Relaxed surfaces of MoNiB (Pnma)

Miller indices refer to the conventional cell with roughly a = 5.8 Å, b = 3.2 Å, c = 6.7 Å. A slab's termination, or an adsorbate's site, needn't be the most stable one. Unless it was free, the lattice is the bulk crystal's, which may come from another functional.

A (210) slab with C added as an adsorbate (16 B, 1 C, 16 Mo and 16 Ni atoms), relaxed in RPBE with the first 26 atoms held:
49
Lattice="6.6774 0 0 0 8.7433 0 0 0 22.3449" pbc="T T F"
B 4.175 0.316 6.188
B 5.841 4.688 6.188
Mo 5.457 2.452 6.423
Mo 4.559 6.824 6.423
Ni 3.746 4.367 6.567
Ni 6.27 8.738 6.567
Ni 2.946 1.961 6.724
Ni 0.392 6.332 6.724
B 0.875 1.572 7.097
Mo 1.127 3.877 7.119
B 2.463 5.944 7.097
Mo 2.212 8.249 7.119
B 4.191 2.875 8.203
B 5.825 7.247 8.203
Mo 4.49 0.511 8.47
Mo 5.526 4.883 8.47
Ni 6.334 2.395 8.769
Ni 3.682 6.766 8.769
Ni 0.363 0.07 8.912
Ni 2.976 4.442 8.912
Mo 2.217 1.963 9.249
Mo 1.122 6.335 9.249
B 0.876 3.973 9.431
B 2.463 8.344 9.431
B 5.801 0.952 10.414
B 4.215 5.324 10.414
Mo 4.449 2.979 10.562
Mo 5.571 7.339 10.633
Ni 3.673 0.47 10.901
Ni 6.328 4.863 10.928
Ni 0.346 2.53 11.062
Ni 2.978 6.886 11.077
Mo 2.203 4.382 11.368
Mo 1.146 0.06 11.461
B 2.497 2.024 11.678
B 0.845 6.431 11.711
Mo 5.402 1.144 12.658
B 5.848 3.39 12.683
Mo 4.492 5.39 12.715
B 4.259 7.715 12.663
Ni 3.739 2.986 13.131
Ni 6.343 7.418 13.233
Ni 3.088 0.55 13.286
Ni 0.429 4.956 13.27
Mo 1.229 2.435 13.437
Mo 2.284 6.729 13.454
B 2.463 4.5 13.681
C 0.163 0.557 13.821
B 1.422 8.616 14.15

A (210) slab with C added as an adsorbate (16 B, 1 C, 16 Mo and 16 Ni atoms), relaxed in RPBE with the first 26 atoms held:
49
Lattice="6.6774 0 0 0 8.7433 0 0 0 22.3449" pbc="T T F"
B 4.175 0.316 6.188
B 5.841 4.688 6.188
Mo 5.457 2.452 6.423
Mo 4.559 6.824 6.423
Ni 3.746 4.367 6.567
Ni 6.27 8.738 6.567
Ni 2.946 1.961 6.724
Ni 0.392 6.332 6.724
B 0.875 1.572 7.097
Mo 1.127 3.877 7.119
B 2.463 5.944 7.097
Mo 2.212 8.249 7.119
B 4.191 2.875 8.203
B 5.825 7.247 8.203
Mo 4.49 0.511 8.47
Mo 5.526 4.883 8.47
Ni 6.334 2.395 8.769
Ni 3.682 6.766 8.769
Ni 0.363 0.07 8.912
Ni 2.976 4.442 8.912
Mo 2.217 1.963 9.249
Mo 1.122 6.335 9.249
B 0.876 3.973 9.431
B 2.463 8.344 9.431
B 5.801 0.952 10.414
B 4.215 5.324 10.414
Mo 4.46 2.949 10.57
Mo 5.556 7.347 10.587
Ni 3.689 0.482 10.94
Ni 6.309 4.847 10.901
Ni 0.392 2.514 11.094
Ni 2.969 6.908 11.084
Mo 1.143 0.008 11.383
Mo 2.188 4.428 11.418
B 2.48 2.059 11.662
B 0.848 6.395 11.68
B 5.826 3.311 12.62
Mo 5.564 1.014 12.707
Mo 4.454 5.453 12.672
B 4.167 7.729 12.739
Ni 3.815 2.87 13.061
Ni 6.265 7.374 13.123
Ni 0.111 4.973 13.236
Ni 2.871 0.527 13.273
Mo 1.239 2.595 13.517
Mo 2.11 6.649 13.503
B 0.832 0.301 13.638
B 2.925 4.49 13.872
C 1.513 4.626 14.326

A (210) slab (16 B, 16 Mo and 16 Ni atoms), relaxed in RPBE with the first 26 atoms held:
48
Lattice="6.6774 0 0 0 8.7433 0 0 0 22.3449" pbc="T T F"
B 4.175 0.316 6.188
B 5.841 4.688 6.188
Mo 5.457 2.452 6.423
Mo 4.559 6.824 6.423
Ni 3.746 4.367 6.567
Ni 6.27 8.738 6.567
Ni 2.946 1.961 6.724
Ni 0.392 6.332 6.724
B 0.875 1.572 7.097
Mo 1.127 3.877 7.119
B 2.463 5.944 7.097
Mo 2.212 8.249 7.119
B 4.191 2.875 8.203
B 5.825 7.247 8.203
Mo 4.49 0.511 8.47
Mo 5.526 4.883 8.47
Ni 6.334 2.395 8.769
Ni 3.682 6.766 8.769
Ni 0.363 0.07 8.912
Ni 2.976 4.442 8.912
Mo 2.217 1.963 9.249
Mo 1.122 6.335 9.249
B 0.876 3.973 9.431
B 2.463 8.344 9.431
B 5.801 0.952 10.414
B 4.215 5.324 10.414
Mo 4.461 2.962 10.594
Mo 5.555 7.334 10.594
Ni 3.702 0.484 10.934
Ni 6.315 4.854 10.933
Ni 0.344 2.53 11.077
Ni 2.995 6.902 11.077
Mo 1.152 0.043 11.374
Mo 2.187 4.413 11.374
B 2.485 2.049 11.643
B 0.853 6.422 11.643
Mo 5.553 1.047 12.727
B 5.803 3.353 12.747
Mo 4.465 5.418 12.726
B 4.213 7.723 12.747
Ni 3.732 2.963 13.121
Ni 6.284 7.334 13.12
Ni 2.931 0.559 13.278
Ni 0.41 4.931 13.277
Mo 1.221 2.471 13.423
Mo 2.119 6.845 13.422
B 0.841 0.233 13.657
B 2.5 4.606 13.654

A (210) slab with O added as an adsorbate (16 B, 16 Mo, 16 Ni and 1 O atoms), relaxed in RPBE with the first 26 atoms held:
49
Lattice="6.6774 0 0 0 8.7433 0 0 0 22.3449" pbc="T T F"
B 4.175 0.316 6.188
B 5.841 4.688 6.188
Mo 5.457 2.452 6.423
Mo 4.559 6.824 6.423
Ni 3.746 4.367 6.567
Ni 6.27 8.738 6.567
Ni 2.946 1.961 6.724
Ni 0.392 6.332 6.724
B 0.875 1.572 7.097
Mo 1.127 3.877 7.119
B 2.463 5.944 7.097
Mo 2.212 8.249 7.119
B 4.191 2.875 8.203
B 5.825 7.247 8.203
Mo 4.49 0.511 8.47
Mo 5.526 4.883 8.47
Ni 6.334 2.395 8.769
Ni 3.682 6.766 8.769
Ni 0.363 0.07 8.912
Ni 2.976 4.442 8.912
Mo 2.217 1.963 9.249
Mo 1.122 6.335 9.249
B 0.876 3.973 9.431
B 2.463 8.344 9.431
B 5.801 0.952 10.414
B 4.215 5.324 10.414
Mo 4.461 2.955 10.595
Mo 5.548 7.334 10.59
Ni 3.709 0.501 10.937
Ni 6.306 4.861 10.923
Ni 0.356 2.533 11.088
Ni 2.994 6.911 11.078
Mo 2.19 4.418 11.349
Mo 1.134 0.047 11.417
B 0.872 6.415 11.619
B 2.458 2.043 11.658
Mo 5.549 1.012 12.726
B 5.766 3.352 12.661
Mo 4.444 5.371 12.715
B 4.208 7.693 12.756
Ni 3.687 2.93 13.113
Ni 6.266 7.226 13.088
Ni 2.946 0.518 13.256
Ni 0.401 4.874 13.254
Mo 2.119 6.779 13.421
Mo 1.189 2.472 13.482
B 2.464 4.53 13.656
B 0.887 0.017 13.861
O 0.173 1.004 14.565

A (210) slab with O added as an adsorbate (16 B, 16 Mo, 16 Ni and 1 O atoms), relaxed in RPBE with the first 26 atoms held:
49
Lattice="6.6774 0 0 0 8.7433 0 0 0 22.3449" pbc="T T F"
B 4.175 0.316 6.188
B 5.841 4.688 6.188
Mo 5.457 2.452 6.423
Mo 4.559 6.824 6.423
Ni 3.746 4.367 6.567
Ni 6.27 8.738 6.567
Ni 2.946 1.961 6.724
Ni 0.392 6.332 6.724
B 0.875 1.572 7.097
Mo 1.127 3.877 7.119
B 2.463 5.944 7.097
Mo 2.212 8.249 7.119
B 4.191 2.875 8.203
B 5.825 7.247 8.203
Mo 4.49 0.511 8.47
Mo 5.526 4.883 8.47
Ni 6.334 2.395 8.769
Ni 3.682 6.766 8.769
Ni 0.363 0.07 8.912
Ni 2.976 4.442 8.912
Mo 2.217 1.963 9.249
Mo 1.122 6.335 9.249
B 0.876 3.973 9.431
B 2.463 8.344 9.431
B 5.801 0.952 10.414
B 4.215 5.324 10.414
Mo 4.465 2.952 10.585
Mo 5.566 7.333 10.633
Ni 3.704 0.475 10.914
Ni 6.315 4.859 10.928
Ni 0.358 2.535 11.062
Ni 2.988 6.91 11.089
Mo 1.148 0.059 11.406
Mo 2.192 4.418 11.366
B 2.479 2.043 11.632
B 0.86 6.427 11.667
Mo 5.551 1.062 12.696
B 5.787 3.345 12.714
Mo 4.449 5.375 12.714
B 4.176 7.699 12.744
Ni 3.725 2.949 13.1
Ni 6.247 7.292 13.147
Ni 2.982 0.579 13.236
Ni 0.399 4.88 13.266
Mo 1.2 2.452 13.415
Mo 2.124 6.793 13.464
B 2.492 4.575 13.647
B 0.906 0.242 13.901
O 0.814 7.876 14.725

A (210) slab with O added as an adsorbate (16 B, 16 Mo, 16 Ni and 1 O atoms), relaxed in RPBE with the first 26 atoms held:
49
Lattice="6.6774 0 0 0 8.7433 0 0 0 22.3449" pbc="T T F"
B 4.175 0.316 6.188
B 5.841 4.688 6.188
Mo 5.457 2.452 6.423
Mo 4.559 6.824 6.423
Ni 3.746 4.367 6.567
Ni 6.27 8.738 6.567
Ni 2.946 1.961 6.724
Ni 0.392 6.332 6.724
B 0.875 1.572 7.097
Mo 1.127 3.877 7.119
B 2.463 5.944 7.097
Mo 2.212 8.249 7.119
B 4.191 2.875 8.203
B 5.825 7.247 8.203
Mo 4.49 0.511 8.47
Mo 5.526 4.883 8.47
Ni 6.334 2.395 8.769
Ni 3.682 6.766 8.769
Ni 0.363 0.07 8.912
Ni 2.976 4.442 8.912
Mo 2.217 1.963 9.249
Mo 1.122 6.335 9.249
B 0.876 3.973 9.431
B 2.463 8.344 9.431
B 5.801 0.952 10.414
B 4.215 5.324 10.414
Mo 4.484 2.952 10.622
Mo 5.545 7.327 10.578
Ni 3.7 0.48 10.918
Ni 6.318 4.839 10.924
Ni 0.415 2.528 11.136
Ni 2.991 6.899 11.066
Mo 1.141 0.02 11.346
Mo 2.185 4.409 11.36
B 0.84 6.412 11.624
B 2.511 2.048 11.651
Mo 5.529 1.039 12.729
B 5.775 3.347 12.73
Mo 4.478 5.427 12.714
B 4.172 7.763 12.72
Ni 3.636 2.986 13.132
Ni 6.254 7.321 13.095
Ni 2.857 0.626 13.242
Ni 0.413 4.927 13.252
Mo 2.097 6.873 13.398
B 0.811 0.209 13.591
B 2.538 4.676 13.607
Mo 1.1 2.504 13.878
O 0.905 2.624 15.558
